Relaxed structures from a DFT study of the reaction OH* + aniline → NHPh* + H2O (surface group's replacement) on hydroxylated bixbyite Y2O3(111), with 3.1 bridging OH per nm²

They can include metastable forms and reference structures, such as a clean host or a free molecule. Learned potentials proposed many of the starting structures, and made any amorphous part.

A slab (C6H19NO78Y48), relaxed in r2SCAN+rVV10 with the first 49 atoms held:
152
Lattice="14.9658 0 0 -7.4829 12.9608 0 0 0 27.5" pbc="T T F"
H -1.825 3.313 6.002
H 5.525 9.718 6.001
H -3.696 12.884 6
H 0.259 6.599 6.153
H -1.896 9.438 6.152
H 1.63 9.884 6.155
O -1.912 3.443 6.949
O 5.454 9.577 6.948
O -3.539 12.894 6.947
O 0.044 6.606 7.089
O -1.782 9.615 7.089
O 1.737 9.692 7.09
O 3.625 6.319 7.573
O -3.821 6.657 7.573
O 0.195 12.936 7.573
O 10.947 0.073 7.771
O 9.253 3.141 7.771
O 2.074 3.438 7.77
O 5.58 3.372 7.772
O 7.615 6.438 7.772
O 9.425 9.44 7.77
Y -1.958 5.545 8.085
Y 3.656 8.487 8.086
Y -1.699 11.879 8.085
Y 3.739 2.058 8.239
Y 7.326 2.067 8.162
Y 11.31 2.204 8.24
Y 9.509 5.306 8.162
Y 5.612 5.577 8.162
Y 7.398 8.688 8.24
Y 1.765 5.472 8.426
Y -0.001 8.637 8.361
Y -3.624 8.691 8.426
Y 1.857 11.748 8.427
Y 0.221 2.395 8.503
Y -5.519 11.567 8.505
Y 5.295 11.95 8.504
O 1.839 0.818 8.775
O 13.335 1.179 8.775
O 7.274 10.954 8.776
O 5.481 0.798 9.087
O 11.531 4.343 9.086
O -0.263 4.528 9.118
O 5.435 7.81 9.087
O 3.69 10.464 9.118
O -3.429 10.92 9.118
O -1.657 7.545 9.301
O 1.773 7.75 9.302
O -0.12 10.617 9.302
O 7.569 2.316 10.3
O 5.705 5.243 10.3
O 9.168 5.385 10.298
O 11.039 1.931 10.473
O 3.638 2.428 10.474
O 7.767 8.587 10.47
O 2.029 5.152 10.645
O -4.049 8.616 10.636
O 2.01 12.148 10.639
O 0.234 2.156 10.743
O -5.733 11.675 10.742
O 5.502 12.081 10.741
Y 2.102 0.939 11.114
Y 13.099 1.345 11.116
Y 7.249 10.662 11.115
Y 5.62 1.33 11.189
Y 10.997 4.194 11.185
Y 5.821 7.42 11.188
Y 0.004 4.328 11.345
Y -3.743 10.78 11.336
Y 3.736 10.795 11.34
Y 7.479 4.314 11.355
Y 9.14 1.227 11.461
Y 3.973 4.431 11.46
Y 1.868 7.27 11.541
Y 9.325 7.293 11.452
Y -2.136 7.702 11.526
Y 0.265 10.95 11.516
O -0.267 6.508 11.921
O 1.985 9.484 11.919
O -1.714 9.921 11.859
O 12.942 3.476 12.019
O 5.483 9.463 12.016
O -3.456 12.957 12.016
O 7.205 0.071 12.167
O 11.295 6.192 12.167
O 3.934 6.69 12.176
O 5.789 3.219 12.378
O 9.278 3.399 12.378
O 7.376 6.33 12.372
O 1.647 1.082 13.349
O 13.196 0.872 13.352
O 7.614 10.971 13.357
O 9.566 0.854 13.544
O 3.439 4.249 13.531
O 9.442 7.855 13.527
O 0.276 4.19 13.594
O -3.996 10.602 13.603
O 3.734 11.111 13.576
O 0.286 10.712 13.833
O 1.622 7.389 13.884
O -1.954 7.863 13.877
Y -0.317 6.316 14.148
Y -1.843 10.093 14.093
Y -1.748 3.168 14.226
Y 2.174 9.568 14.16
Y 5.608 9.853 14.222
Y -3.862 12.884 14.221
Y 7.485 12.952 14.292
Y 7.611 0.01 14.412
Y 3.673 6.372 14.434
Y 11.14 6.561 14.409
Y 9.369 3.058 14.529
Y 5.446 3.317 14.529
Y 7.618 6.573 14.521
Y 11.319 0.166 14.575
Y 1.983 3.069 14.574
Y 9.143 9.695 14.58
O 7.362 2.221 14.905
O -2.128 5.207 14.863
O 9.352 5.258 14.906
O 5.72 5.48 14.896
O 4.025 8.526 14.863
O -1.902 12.206 14.867
O 3.83 1.935 15.076
O 11.367 2.33 15.095
O 7.253 8.662 15.098
O -0.037 2.028 15.565
O 5.742 11.901 15.568
O -5.694 11.963 15.57
O 2.004 12.303 15.824
O 2.364 4.962 15.866
O -4.434 8.325 16.027
H -0.258 2.031 16.5
H 5.849 11.705 16.503
H -5.596 12.161 16.505
H -2.97 9.132 16.618
N -2.077 9.657 16.602
H 2.274 5.085 16.811
H 10.097 7.987 16.815
H 1.977 12.266 16.783
C -0.904 8.995 16.931
H -2.126 10.636 16.853
H 0.29 10.782 16.918
H -1.801 7.033 16.987
C 0.298 9.705 17.046
C -0.88 7.6 17.07
C 0.318 6.947 17.337
C 1.49 9.04 17.305
H 2.413 9.604 17.391
H 0.303 5.87 17.459
C 1.51 7.657 17.453
H 2.446 7.152 17.654

A slab (C6H19NO78Y48), relaxed in r2SCAN+rVV10 with the first 49 atoms held:
152
Lattice="14.9658 0 0 -7.4829 12.9608 0 0 0 27.5" pbc="T T F"
H -1.825 3.313 6.002
H 5.525 9.718 6.001
H -3.696 12.884 6
H 0.259 6.599 6.153
H -1.896 9.438 6.152
H 1.63 9.884 6.155
O -1.912 3.443 6.949
O 5.454 9.577 6.948
O -3.539 12.894 6.947
O 0.044 6.606 7.089
O -1.782 9.615 7.089
O 1.737 9.692 7.09
O 3.625 6.319 7.573
O -3.821 6.657 7.573
O 0.195 12.936 7.573
O 10.947 0.073 7.771
O 9.253 3.141 7.771
O 2.074 3.438 7.77
O 5.58 3.372 7.772
O 7.615 6.438 7.772
O 9.425 9.44 7.77
Y -1.958 5.545 8.085
Y 3.656 8.487 8.086
Y -1.699 11.879 8.085
Y 3.739 2.058 8.239
Y 7.326 2.067 8.162
Y 11.31 2.204 8.24
Y 9.509 5.306 8.162
Y 5.612 5.577 8.162
Y 7.398 8.688 8.24
Y 1.765 5.472 8.426
Y -0.001 8.637 8.361
Y -3.624 8.691 8.426
Y 1.857 11.748 8.427
Y 0.221 2.395 8.503
Y -5.519 11.567 8.505
Y 5.295 11.95 8.504
O 1.839 0.818 8.775
O 13.335 1.179 8.775
O 7.274 10.954 8.776
O 5.481 0.798 9.087
O 11.531 4.343 9.086
O -0.263 4.528 9.118
O 5.435 7.81 9.087
O 3.69 10.464 9.118
O -3.429 10.92 9.118
O -1.657 7.545 9.301
O 1.773 7.75 9.302
O -0.12 10.617 9.302
O 7.565 2.318 10.305
O 5.692 5.24 10.307
O 9.166 5.389 10.302
O 11.03 1.93 10.473
O 3.637 2.438 10.48
O 7.775 8.581 10.472
O 2.037 5.159 10.647
O -4.04 8.611 10.644
O 2.002 12.154 10.638
O 0.23 2.149 10.735
O -5.731 11.678 10.74
O 5.508 12.08 10.736
Y 2.101 0.941 11.114
Y 13.094 1.343 11.112
Y 7.253 10.661 11.114
Y 5.616 1.337 11.19
Y 10.991 4.192 11.186
Y 5.831 7.42 11.187
Y 0 4.321 11.322
Y -3.738 10.782 11.34
Y 3.737 10.798 11.328
Y 7.476 4.316 11.358
Y 9.132 1.224 11.473
Y 3.965 4.438 11.485
Y 1.869 7.299 11.538
Y 9.337 7.292 11.468
Y -2.116 7.694 11.542
Y 0.245 10.948 11.522
O -0.243 6.492 11.916
O 1.983 9.517 11.915
O -1.727 9.909 11.886
O 4.024 0.009 12.02
O 12.929 3.472 12.011
O 5.491 9.457 12.01
O 7.196 0.073 12.176
O 11.31 6.189 12.179
O 3.936 6.701 12.187
O 5.778 3.227 12.393
O 9.271 3.399 12.384
O 7.376 6.328 12.386
O 13.193 0.87 13.349
O 1.645 1.105 13.354
O 7.619 10.974 13.354
O 0.269 4.127 13.533
O 9.457 7.841 13.549
O 3.779 11.127 13.538
O 9.551 0.852 13.563
O 3.428 4.281 13.585
O -4.009 10.624 13.588
O 0.238 10.693 13.824
O 1.628 7.461 13.855
O -1.883 7.826 13.896
Y -0.23 6.241 14.136
Y -1.873 10.065 14.138
Y -1.761 3.156 14.216
Y 2.181 9.66 14.171
Y 5.624 9.854 14.214
Y -3.862 12.896 14.228
Y 7.484 12.952 14.287
Y 3.646 6.424 14.414
Y -3.782 6.561 14.423
Y 0.115 12.937 14.421
Y 9.36 3.054 14.535
Y 5.445 3.327 14.544
Y 7.628 6.57 14.536
Y 11.317 0.152 14.57
Y 1.947 3.079 14.573
Y 9.17 9.694 14.585
O 7.354 2.211 14.923
O -2.077 5.199 14.88
O 9.369 5.257 14.916
O 5.696 5.495 14.927
O 4.017 8.559 14.885
O -1.923 12.193 14.874
O 3.804 1.967 15.108
O 11.359 2.32 15.099
O 7.267 8.663 15.099
O -0.047 2.029 15.565
O 5.746 11.9 15.564
O -5.697 11.975 15.57
O 1.875 5.225 15.71
O 2.026 12.075 15.674
O -4.228 8.456 15.902
H 0.744 7.942 16.347
H -0.287 2.041 16.496
H -1.725 8.41 16.489
H 5.85 11.699 16.498
H -5.6 12.186 16.502
N -1.491 9.386 16.634
H 1.942 11.817 16.596
H 1.797 5.327 16.662
H -4.391 8.279 16.832
C 0.846 8.812 16.992
H -2.275 9.848 17.076
C -0.256 9.635 17.249
H 2.931 8.452 17.328
C 2.083 9.084 17.567
C -0.093 10.742 18.082
H -0.935 11.401 18.265
C 2.235 10.176 18.415
C 1.141 10.999 18.667
H 3.196 10.385 18.868
H 1.248 11.858 19.319

A slab (C6H19NO78Y48), relaxed in r2SCAN+rVV10 with the first 49 atoms held:
152
Lattice="14.9658 0 0 -7.4829 12.9608 0 0 0 27.5" pbc="T T F"
H -1.825 3.313 6.002
H 5.525 9.718 6.001
H -3.696 12.884 6
H 0.259 6.599 6.153
H -1.896 9.438 6.152
H 1.63 9.884 6.155
O -1.912 3.443 6.949
O 5.454 9.577 6.948
O -3.539 12.894 6.947
O 0.044 6.606 7.089
O -1.782 9.615 7.089
O 1.737 9.692 7.09
O 3.625 6.319 7.573
O -3.821 6.657 7.573
O 0.195 12.936 7.573
O 10.947 0.073 7.771
O 9.253 3.141 7.771
O 2.074 3.438 7.77
O 5.58 3.372 7.772
O 7.615 6.438 7.772
O 9.425 9.44 7.77
Y -1.958 5.545 8.085
Y 3.656 8.487 8.086
Y -1.699 11.879 8.085
Y 3.739 2.058 8.239
Y 7.326 2.067 8.162
Y 11.31 2.204 8.24
Y 9.509 5.306 8.162
Y 5.612 5.577 8.162
Y 7.398 8.688 8.24
Y 1.765 5.472 8.426
Y -0.001 8.637 8.361
Y -3.624 8.691 8.426
Y 1.857 11.748 8.427
Y 0.221 2.395 8.503
Y -5.519 11.567 8.505
Y 5.295 11.95 8.504
O 1.839 0.818 8.775
O 13.335 1.179 8.775
O 7.274 10.954 8.776
O 5.481 0.798 9.087
O 11.531 4.343 9.086
O -0.263 4.528 9.118
O 5.435 7.81 9.087
O 3.69 10.464 9.118
O -3.429 10.92 9.118
O -1.657 7.545 9.301
O 1.773 7.75 9.302
O -0.12 10.617 9.302
O 7.573 2.312 10.308
O 5.704 5.243 10.308
O 9.177 5.408 10.311
O 11.023 1.93 10.477
O 3.645 2.445 10.476
O 7.782 8.58 10.481
O 2.05 5.156 10.642
O -4.039 8.605 10.647
O 1.99 12.149 10.644
O 0.229 2.147 10.73
O -5.74 11.685 10.736
O 5.507 12.08 10.735
Y 2.105 0.947 11.108
Y 13.092 1.347 11.107
Y 7.255 10.659 11.118
Y 5.617 1.34 11.189
Y 10.992 4.192 11.188
Y 5.84 7.42 11.187
Y 0.009 4.318 11.322
Y -3.75 10.789 11.33
Y 3.733 10.801 11.321
Y 7.486 4.316 11.351
Y 9.13 1.213 11.49
Y 3.974 4.441 11.49
Y 1.88 7.292 11.535
Y 9.348 7.305 11.51
Y -2.098 7.684 11.533
Y 0.221 10.933 11.537
O -0.217 6.482 11.902
O 1.973 9.519 11.908
O -1.758 9.908 11.909
O 4.027 0.017 12.006
O 12.931 3.477 12.007
O 5.488 9.456 12.008
O 7.185 0.059 12.191
O 11.313 6.194 12.195
O 3.949 6.703 12.192
O 5.79 3.23 12.392
O 9.273 3.393 12.394
O 7.393 6.329 12.39
O 13.178 0.873 13.335
O 1.648 1.12 13.332
O 7.623 10.951 13.366
O 0.274 4.116 13.529
O -4.063 10.655 13.543
O 3.773 11.129 13.528
O 9.532 0.827 13.588
O 3.436 4.287 13.588
O 9.474 7.849 13.629
O -1.818 7.793 13.834
O 1.644 7.463 13.852
O 0.193 10.641 13.855
Y -0.197 6.234 14.142
Y 2.176 9.659 14.147
Y -1.984 10.005 14.149
Y -1.757 3.153 14.217
Y 5.617 9.856 14.211
Y -3.865 12.907 14.22
Y -7.479 12.959 14.26
Y 3.654 6.431 14.426
Y -3.722 6.575 14.42
Y 0.083 12.899 14.425
Y 9.357 3.044 14.544
Y 5.452 3.326 14.543
Y 7.645 6.549 14.532
Y 11.325 0.144 14.568
Y 1.952 3.077 14.572
Y 9.187 9.746 14.647
O 7.349 2.187 14.929
O -2.057 5.194 14.882
O 9.399 5.259 14.936
O 5.709 5.491 14.932
O 4.007 8.574 14.89
O -1.95 12.138 14.882
O 3.815 1.971 15.097
O 11.356 2.31 15.098
O 7.238 8.629 15.131
O 5.744 11.912 15.524
O -5.689 12.044 15.518
O -0.049 2.021 15.551
O 1.878 5.216 15.697
O -3.777 8.726 15.672
O 2.026 11.971 15.697
H -0.263 1.974 16.487
H 5.938 11.781 16.459
H -5.659 12.182 16.471
H 1.786 5.338 16.645
H -3.531 8.764 16.599
H 1.965 11.831 16.645
H 7.911 8.905 16.882
N 8.642 9.485 17.313
H 9.417 8.961 17.69
H 6.11 10.043 17.85
C 8.184 10.536 18.106
C 6.812 10.762 18.262
H -4.812 11.258 18.583
C -5.878 11.432 18.691
C 6.36 11.883 18.95
H 5.294 12.043 19.063
C -6.34 12.542 19.386
C 7.261 12.784 19.509
H 1.858 0.266 19.826
H 14.387 0.693 20.046

A slab (C6H19NO78Y48), relaxed in r2SCAN+rVV10 with the first 49 atoms held:
152
Lattice="14.9658 0 0 -7.4829 12.9608 0 0 0 27.5" pbc="T T F"
H -1.825 3.313 6.002
H 5.525 9.718 6.001
H -3.696 12.884 6
H 0.259 6.599 6.153
H -1.896 9.438 6.152
H 1.63 9.884 6.155
O -1.912 3.443 6.949
O 5.454 9.578 6.948
O -3.539 12.894 6.947
O 0.044 6.606 7.089
O -1.782 9.615 7.089
O 1.737 9.692 7.09
O 3.625 6.319 7.573
O -3.821 6.657 7.573
O 0.195 12.936 7.573
O 10.947 0.073 7.771
O 9.253 3.142 7.771
O 2.074 3.438 7.77
O 5.58 3.372 7.772
O 7.615 6.438 7.772
O 9.425 9.44 7.77
Y -1.958 5.546 8.085
Y 3.656 8.487 8.086
Y -1.699 11.879 8.085
Y 3.739 2.058 8.239
Y 7.326 2.067 8.162
Y 11.31 2.204 8.24
Y 9.509 5.306 8.162
Y 5.612 5.577 8.162
Y 7.398 8.688 8.24
Y 1.765 5.472 8.426
Y -0.001 8.637 8.362
Y -3.624 8.691 8.426
Y 1.857 11.748 8.427
Y 0.221 2.395 8.503
Y -5.519 11.567 8.505
Y 5.295 11.95 8.504
O 1.839 0.818 8.775
O 13.334 1.179 8.775
O 7.274 10.954 8.776
O 5.481 0.798 9.087
O 11.531 4.343 9.086
O -0.264 4.528 9.118
O 5.435 7.81 9.087
O 3.69 10.464 9.118
O -3.429 10.92 9.118
O -1.657 7.545 9.301
O 1.773 7.75 9.302
O -0.12 10.617 9.302
O 7.568 2.316 10.3
O 5.704 5.243 10.3
O 9.168 5.385 10.298
O 11.039 1.931 10.473
O 3.638 2.429 10.474
O 7.767 8.587 10.47
O 2.03 5.152 10.644
O -4.049 8.615 10.637
O 2.01 12.149 10.639
O 0.234 2.156 10.743
O -5.733 11.675 10.742
O 5.502 12.081 10.741
Y 2.102 0.939 11.115
Y 13.099 1.345 11.115
Y 7.249 10.662 11.115
Y 5.62 1.331 11.188
Y 10.997 4.194 11.185
Y 5.821 7.42 11.188
Y 0.004 4.328 11.345
Y -3.743 10.78 11.337
Y 3.736 10.796 11.34
Y 7.479 4.314 11.354
Y 9.139 1.227 11.461
Y 3.973 4.432 11.46
Y 1.868 7.27 11.541
Y 9.325 7.293 11.452
Y -2.136 7.701 11.526
Y 0.264 10.95 11.516
O -0.267 6.508 11.922
O 1.985 9.485 11.918
O -1.714 9.92 11.859
O 12.941 3.477 12.019
O 5.483 9.463 12.016
O -3.456 12.957 12.016
O 7.204 0.072 12.167
O 11.296 6.192 12.167
O 3.934 6.69 12.176
O 5.788 3.219 12.378
O 9.277 3.399 12.378
O 7.375 6.33 12.373
O 1.647 1.082 13.349
O 13.197 0.872 13.352
O 7.614 10.971 13.357
O 9.566 0.854 13.543
O 3.438 4.249 13.532
O 9.442 7.854 13.527
O 0.276 4.189 13.593
O -3.995 10.602 13.604
O 3.735 11.112 13.575
O 0.286 10.712 13.832
O 1.622 7.391 13.883
O -1.954 7.862 13.878
Y -0.316 6.316 14.148
Y -1.842 10.093 14.094
Y -1.748 3.168 14.226
Y 2.174 9.569 14.159
Y 5.608 9.853 14.222
Y -3.862 12.884 14.221
Y 7.485 12.952 14.292
Y 7.611 0.01 14.412
Y 3.672 6.373 14.434
Y 11.141 6.561 14.409
Y 9.369 3.058 14.529
Y 5.446 3.317 14.529
Y 7.618 6.573 14.522
Y 11.319 0.167 14.575
Y 1.983 3.07 14.574
Y 9.143 9.694 14.58
O 7.362 2.22 14.905
O -2.126 5.207 14.865
O 9.352 5.258 14.907
O 5.719 5.48 14.898
O 4.025 8.526 14.864
O -1.902 12.206 14.868
O 3.829 1.936 15.077
O 11.367 2.331 15.095
O 7.253 8.662 15.098
O -0.037 2.028 15.565
O 5.742 11.901 15.568
O -5.694 11.963 15.57
O 2.005 12.303 15.823
O 2.352 4.966 15.864
O -4.437 8.324 16.028
H -0.259 2.03 16.5
H 5.849 11.704 16.502
H -5.598 12.16 16.506
H -2.982 9.14 16.617
N -2.089 9.665 16.603
H 2.27 5.084 16.81
H 10.093 7.986 16.816
H -2.137 10.647 16.846
H 1.978 12.265 16.782
C -0.916 9.003 16.932
H 0.278 10.791 16.925
H -1.812 7.041 16.984
C 0.286 9.714 17.048
C -0.892 7.608 17.067
C 0.307 6.955 17.329
C 1.479 9.047 17.302
H 0.293 5.877 17.446
C 1.5 7.664 17.445
H 2.402 9.611 17.39
H 2.436 7.158 17.641

A slab (C6H17NO77Y48), relaxed in r2SCAN+rVV10 with the first 49 atoms held:
149
Lattice="14.9658 0 0 -7.4829 12.9608 0 0 0 27.5" pbc="T T F"
H -1.825 3.313 6.002
H 5.525 9.718 6.001
H -3.696 12.884 6
H 0.259 6.599 6.153
H -1.896 9.438 6.152
H 1.63 9.884 6.155
O -1.912 3.443 6.949
O 5.454 9.577 6.948
O -3.539 12.894 6.947
O 0.044 6.606 7.089
O -1.782 9.615 7.089
O 1.737 9.692 7.09
O 3.625 6.319 7.573
O -3.821 6.657 7.573
O 0.195 12.936 7.573
O 10.947 0.073 7.771
O 9.253 3.141 7.771
O 2.074 3.438 7.77
O 5.58 3.372 7.772
O 7.615 6.438 7.772
O 9.425 9.44 7.77
Y -1.958 5.545 8.085
Y 3.656 8.487 8.086
Y -1.699 11.879 8.085
Y 3.739 2.058 8.239
Y 7.326 2.067 8.162
Y 11.31 2.204 8.24
Y 9.509 5.306 8.162
Y 5.612 5.577 8.162
Y 7.398 8.688 8.24
Y 1.765 5.472 8.426
Y -0.001 8.637 8.361
Y -3.624 8.691 8.426
Y 1.857 11.748 8.427
Y 0.221 2.395 8.503
Y -5.519 11.567 8.505
Y 5.295 11.95 8.504
O 1.839 0.818 8.775
O 13.335 1.179 8.775
O 7.274 10.954 8.776
O 5.481 0.798 9.087
O 11.531 4.343 9.086
O -0.263 4.528 9.118
O 5.435 7.81 9.087
O 3.69 10.464 9.118
O -3.429 10.92 9.118
O -1.657 7.545 9.301
O 1.773 7.75 9.302
O -0.12 10.617 9.302
O 7.568 2.32 10.305
O 5.695 5.242 10.31
O 9.168 5.397 10.306
O 11.028 1.926 10.47
O 3.638 2.438 10.481
O 7.776 8.58 10.479
O 2.036 5.16 10.648
O -4.044 8.607 10.648
O 2.003 12.158 10.634
O 0.232 2.151 10.735
O -5.733 11.676 10.741
O 5.507 12.079 10.73
Y 2.1 0.942 11.114
Y 13.097 1.34 11.104
Y 7.249 10.662 11.111
Y 5.613 1.337 11.191
Y 10.992 4.183 11.18
Y 5.829 7.42 11.189
Y -0.001 4.33 11.333
Y -3.745 10.777 11.343
Y 3.738 10.8 11.322
Y 7.478 4.317 11.357
Y 9.133 1.225 11.476
Y 3.965 4.44 11.49
Y 1.863 7.291 11.543
Y 9.336 7.296 11.491
Y -2.117 7.689 11.54
Y 0.252 10.953 11.509
O -0.248 6.498 11.939
O 1.983 9.515 11.901
O -1.723 9.911 11.87
O 4.022 0.002 12.017
O 12.933 3.46 11.993
O 5.484 9.459 12.002
O 7.2 0.076 12.17
O 11.303 6.176 12.173
O 3.935 6.701 12.191
O 5.781 3.227 12.391
O 9.274 3.399 12.39
O 7.386 6.331 12.39
O 13.185 0.855 13.341
O 1.642 1.105 13.349
O 7.605 10.982 13.348
O 0.277 4.137 13.54
O 3.765 11.131 13.532
O 9.553 0.844 13.571
O 3.433 4.283 13.588
O 9.493 7.839 13.596
O -4.004 10.602 13.606
O 0.251 10.698 13.811
O 1.625 7.464 13.851
O -1.934 7.833 13.881
Y 2.182 9.647 14.144
Y -1.851 10.067 14.1
Y -1.746 3.127 14.193
Y -0.239 6.263 14.19
Y 5.609 9.855 14.209
Y -3.865 12.896 14.227
Y -7.481 12.956 14.29
Y 3.639 6.426 14.427
Y 11.205 6.509 14.385
Y 0.113 12.946 14.41
Y 9.369 3.05 14.541
Y 5.447 3.326 14.543
Y 7.623 6.562 14.538
Y 11.323 0.144 14.574
Y 1.948 3.083 14.577
Y 9.129 9.726 14.596
O -2.093 5.151 14.785
O -1.912 12.2 14.832
O 7.362 2.211 14.918
O 9.378 5.255 14.941
O 5.696 5.493 14.924
O 4.003 8.565 14.874
O 3.81 1.964 15.094
O 11.365 2.306 15.101
O 7.242 8.649 15.06
O -0.046 2.027 15.562
O 5.744 11.896 15.562
O -5.703 11.995 15.552
O 1.876 5.215 15.71
O 2.018 12.018 15.713
N -4.64 8.557 16.388
H -0.281 2.028 16.493
H 5.847 11.692 16.496
H -5.587 12.101 16.5
H -2.88 10.532 16.612
H 1.809 5.348 16.659
H 9.79 7.745 16.698
H 1.965 11.905 16.666
C -3.348 8.42 16.781
C -2.464 9.538 16.758
C -1.097 9.39 16.947
H -0.468 10.277 16.917
C -2.765 7.184 17.172
C -0.532 8.134 17.192
H -3.405 6.312 17.296
C -1.396 7.049 17.343
H 0.535 8.025 17.355
H -1 6.069 17.593

A slab (C6H17NO77Y48), relaxed in r2SCAN+rVV10 with the first 49 atoms held:
149
Lattice="14.9658 0 0 -7.4829 12.9608 0 0 0 27.5" pbc="T T F"
H -1.825 3.313 6.002
H 5.525 9.718 6.001
H -3.696 12.884 6
H 0.259 6.599 6.153
H -1.896 9.438 6.152
H 1.63 9.884 6.155
O -1.912 3.443 6.949
O 5.454 9.577 6.948
O -3.539 12.894 6.947
O 0.044 6.606 7.089
O -1.782 9.615 7.089
O 1.737 9.692 7.09
O 3.625 6.319 7.573
O -3.821 6.657 7.573
O 0.195 12.936 7.573
O 10.947 0.073 7.771
O 9.253 3.141 7.771
O 2.074 3.438 7.77
O 5.58 3.372 7.772
O 7.615 6.438 7.772
O 9.425 9.44 7.77
Y -1.958 5.545 8.085
Y 3.656 8.487 8.086
Y -1.699 11.879 8.085
Y 3.739 2.058 8.239
Y 7.326 2.067 8.162
Y 11.31 2.204 8.24
Y 9.509 5.306 8.162
Y 5.612 5.577 8.162
Y 7.398 8.688 8.24
Y 1.765 5.472 8.426
Y -0.001 8.637 8.361
Y -3.624 8.691 8.426
Y 1.857 11.748 8.427
Y 0.221 2.395 8.503
Y -5.519 11.567 8.505
Y 5.295 11.95 8.504
O 1.839 0.818 8.775
O 13.335 1.179 8.775
O 7.274 10.954 8.776
O 5.481 0.798 9.087
O 11.531 4.343 9.086
O -0.263 4.528 9.118
O 5.435 7.81 9.087
O 3.69 10.464 9.118
O -3.429 10.92 9.118
O -1.657 7.545 9.301
O 1.773 7.75 9.302
O -0.12 10.617 9.302
O 7.573 2.325 10.307
O 5.712 5.249 10.315
O 9.171 5.419 10.316
O 11.021 1.917 10.467
O 3.643 2.45 10.475
O 7.789 8.577 10.49
O 2.039 5.162 10.648
O 1.993 12.147 10.64
O 0.229 2.152 10.73
O -4.045 8.604 10.655
O -5.735 11.683 10.734
O 5.503 12.075 10.728
Y 2.101 0.949 11.104
Y 13.095 1.335 11.095
Y 7.253 10.664 11.109
Y 5.616 1.349 11.186
Y 10.987 4.167 11.171
Y 5.843 7.422 11.193
Y 0 4.332 11.332
Y -3.738 10.79 11.329
Y 3.733 10.793 11.322
Y 7.488 4.325 11.368
Y 9.125 1.21 11.482
Y 3.972 4.448 11.487
Y 1.865 7.291 11.548
Y 9.35 7.305 11.535
Y -2.113 7.686 11.543
Y 0.231 10.936 11.526
O -0.243 6.497 11.944
O 1.972 9.514 11.912
O -1.737 9.896 11.899
O 4.027 0.024 11.999
O 12.932 3.454 11.986
O 5.489 9.459 12.003
O 7.185 0.064 12.178
O 11.304 6.158 12.151
O 3.943 6.707 12.189
O 5.79 3.237 12.392
O 9.275 3.382 12.392
O 7.411 6.351 12.42
O 13.174 0.843 13.329
O 1.639 1.116 13.332
O 7.615 10.982 13.343
O 0.287 4.13 13.534
O -4.048 10.65 13.529
O 3.765 11.122 13.529
O 9.533 0.816 13.58
O 3.444 4.288 13.583
O 9.568 7.835 13.708
O 0.204 10.661 13.835
O 1.629 7.458 13.863
O -1.949 7.793 13.883
Y -1.928 10.031 14.142
Y -1.735 3.09 14.179
Y -0.23 6.252 14.204
Y 2.171 9.651 14.156
Y 5.614 9.85 14.21
Y -3.873 12.913 14.198
Y 0 -0.001 14.272
Y 3.649 6.428 14.428
Y 11.231 6.401 14.351
Y 0.082 12.908 14.416
Y 9.354 3.012 14.542
Y 5.452 3.331 14.544
Y 11.315 0.125 14.572
Y 1.958 3.086 14.571
Y 7.642 6.567 14.576
Y 9.148 9.775 14.602
O -2.066 5.101 14.783
O 7.344 2.178 14.922
O 9.372 5.209 14.928
O 5.71 5.5 14.933
O 4.004 8.569 14.878
O -1.953 12.163 14.865
O 3.818 1.969 15.081
O 11.364 2.288 15.09
O 7.267 8.668 15.072
O -5.722 12.056 15.532
O -0.042 2.021 15.551
O 5.746 11.895 15.553
O 1.917 5.197 15.713
O 2.017 11.965 15.699
N -4.099 9.702 16.359
H -3.772 10.668 16.385
H -0.273 2.019 16.484
H 5.86 11.693 16.486
H -5.604 12.125 16.483
H 1.954 11.839 16.65
H 1.854 5.328 16.662
C -3.084 8.901 16.735
C -1.737 9.361 16.893
H -1.549 10.434 16.866
H 10.64 7.149 17.019
C -3.298 7.507 16.96
C -0.694 8.473 17.115
C -2.244 6.644 17.204
C -0.92 7.101 17.232
H 0.315 8.862 17.228
H -2.45 5.594 17.371
H -0.108 6.42 17.457
